Relaxed point defects in Ba3ZnO4 (R-3c)

Each is one defect in a periodic cell, named by the atoms that it adds and removes. Nearby atoms may have rearranged, and its site needn't be the most stable one. Unless it was free, the lattice is the bulk crystal's, which may come from another functional.

K in place of one Ba atom (Ba23KO32Zn8, charge -1), relaxed in r2SCAN:
64
Lattice="0 9.1273 5.5114 7.9045 -4.5636 5.5114 7.9045 4.5636 -5.5114" pbc="T T T"
Ba 6.272 1.743 -1.369
O 8.785 2.893 -1.389
O 6.041 4.566 -1.383
Zn 7.948 4.566 -1.381
K 11.16 4.566 -1.381
O 8.785 6.239 -1.373
Ba 6.275 7.389 -1.399
O 7.901 0.004 0.008
O 3.956 6.846 0.005
O 11.871 6.906 0.079
O 3.013 0.665 1.254
Ba 13.425 5.094 1.309
Ba 9.562 6.274 1.311
Ba 5.52 -0.528 1.436
Ba 13.5 -0.54 1.375
O 10.92 0.648 1.362
Ba 0.702 2.281 1.377
Zn 3.948 2.282 1.364
O 5.832 2.299 1.39
Ba 8.611 2.293 1.377
Zn 11.853 2.283 1.382
O 13.736 2.268 1.358
O 3.017 3.918 1.385
Ba 5.592 5.108 1.371
O 6.959 7.504 1.381
Ba 4.66 9.132 1.379
Zn 7.909 9.128 1.376
O 9.782 9.128 1.374
O 6.96 10.754 1.365
Ba 9.561 11.982 1.439
O 10.922 3.902 1.493
O 7.891 4.559 2.765
Ba 6.254 -2.791 4.137
O 8.872 -1.629 4.138
O 6.068 0.002 4.127
Zn 7.936 0.002 4.13
Ba 11.178 0.003 4.13
O 8.873 1.632 4.124
Ba 6.258 2.796 4.126
Ba 2.336 4.011 4.134
Ba 10.218 4.041 4.134
O 4.894 5.213 4.117
O 12.806 5.23 4.148
O 2.071 6.835 4.13
Zn 3.951 6.843 4.135
Ba 15.115 6.831 4.13
Ba 7.213 6.865 4.127
O 9.976 6.86 4.129
Zn 11.856 6.851 4.128
O 4.902 8.463 4.113
O 12.798 8.481 4.145
Ba 2.317 9.656 4.119
Ba 10.243 9.687 4.123
Ba 9.529 1.736 6.888
O 6.987 2.929 6.881
Ba 4.662 4.566 6.889
Zn 7.906 4.566 6.887
O 9.789 4.566 6.885
O 6.986 6.203 6.89
Ba 9.527 7.392 6.88
O 3.967 6.792 8.181
O 7.9 0.004 8.251
O 11.859 6.854 8.254
O 7.896 4.574 11.006
